Relaxed structures: V(110) on TiO2(101) (rutile structure)

The metal film is strained to fit the substrate, and the learned potential PET-MAD placed it. DFT then relaxed the substrate's upper half and the film's two nearest planes, with the rest of the film rigid.

The substrate's slab alone (48 O and 24 Ti atoms), relaxed in r2SCAN+rVV10:
72
Lattice="-5.4516 0 0 0 -13.75 0 0 0 28.0072" pbc="T T F"
O -4.374 -10.49 5.5
O -1.648 -10.135 5.5
O -4.374 -5.907 5.5
O -1.648 -5.551 5.5
O -4.374 -1.323 5.5
O -1.648 -0.968 5.5
Ti -0.374 -11.217 6.308
Ti -3.099 -9.409 6.308
Ti -0.374 -6.633 6.308
Ti -3.099 -4.825 6.308
Ti -0.374 -2.05 6.308
Ti -3.099 -0.242 6.308
O -4.751 -12.844 6.947
O -2.025 -12.364 6.947
O -4.751 -8.261 6.947
O -2.025 -7.781 6.947
O -4.751 -3.677 6.947
O -2.025 -3.198 6.947
O -0.508 -10.54 7.987
O -3.234 -10.084 7.987
O -0.508 -5.957 7.987
O -3.234 -5.501 7.987
O -0.508 -1.374 7.987
O -3.234 -0.918 7.987
Ti -4.836 -13.593 8.648
Ti -2.11 -11.615 8.649
Ti -4.836 -9.01 8.648
Ti -2.11 -7.032 8.649
Ti -4.836 -4.426 8.648
Ti -2.11 -2.449 8.649
O -0.896 -12.853 9.462
O -3.622 -12.355 9.462
O -0.896 -8.27 9.462
O -3.622 -7.772 9.462
O -0.896 -3.686 9.462
O -3.622 -3.189 9.462
O -2.087 -10.569 10.417
O -4.813 -10.056 10.417
O -2.087 -5.986 10.417
O -4.813 -5.472 10.417
O -2.087 -1.403 10.417
O -4.813 -0.889 10.417
Ti -3.609 -11.301 11.237
Ti -0.883 -9.324 11.237
Ti -3.609 -6.717 11.237
Ti -0.883 -4.74 11.237
Ti -3.609 -2.134 11.237
Ti -0.883 -0.157 11.237
O -2.482 -12.833 11.9
O -5.208 -12.375 11.9
O -2.482 -8.25 11.9
O -5.208 -7.791 11.9
O -2.482 -3.667 11.9
O -5.208 -3.208 11.9
O -3.692 -10.552 12.939
O -0.966 -10.073 12.939
O -3.692 -5.969 12.939
O -0.966 -5.489 12.939
O -3.692 -1.385 12.939
O -0.966 -0.906 12.939
Ti -2.616 -13.508 13.58
Ti -5.341 -11.7 13.58
Ti -2.616 -8.925 13.58
Ti -5.341 -7.117 13.58
Ti -2.616 -4.341 13.58
Ti -5.341 -2.533 13.58
O -4.068 -12.782 14.387
O -1.342 -12.426 14.387
O -4.068 -8.198 14.387
O -1.342 -7.843 14.387
O -4.068 -3.615 14.387
O -1.342 -3.26 14.387

The strained film alone (48 V atoms), relaxed in r2SCAN+rVV10:
48
Lattice="-5.4516 0 0 0 -13.75 0 0 0 28.0072" pbc="T T F"
V -2.881 -12.023 16.738
V -0.155 -12.023 16.738
V -3.79 -9.731 16.738
V -1.064 -9.731 16.738
V -4.699 -7.439 16.738
V -1.973 -7.439 16.738
V -2.881 -5.148 16.738
V -0.155 -5.148 16.738
V -3.79 -2.856 16.738
V -1.064 -2.856 16.738
V -4.699 -0.564 16.738
V -1.973 -0.564 16.738
V -3.79 -13.168 18.741
V -1.064 -13.168 18.741
V -4.698 -10.876 18.741
V -1.972 -10.876 18.741
V -2.881 -8.585 18.741
V -0.155 -8.585 18.741
V -3.79 -6.293 18.741
V -1.064 -6.293 18.741
V -4.698 -4.001 18.741
V -1.972 -4.001 18.741
V -2.881 -1.71 18.741
V -0.155 -1.71 18.741
V -2.88 -12.021 20.849
V -0.154 -12.021 20.849
V -3.789 -9.73 20.849
V -1.063 -9.73 20.849
V -4.697 -7.438 20.849
V -1.972 -7.438 20.849
V -2.88 -5.146 20.849
V -0.154 -5.146 20.849
V -3.789 -2.855 20.849
V -1.063 -2.855 20.849
V -4.697 -0.563 20.849
V -1.972 -0.563 20.849
V -3.789 -13.167 22.953
V -1.063 -13.167 22.953
V -4.697 -10.876 22.953
V -1.972 -10.876 22.953
V -2.88 -8.584 22.953
V -0.154 -8.584 22.953
V -3.789 -6.292 22.953
V -1.063 -6.292 22.953
V -4.697 -4.001 22.953
V -1.972 -4.001 22.953
V -2.88 -1.709 22.953
V -0.154 -1.709 22.953
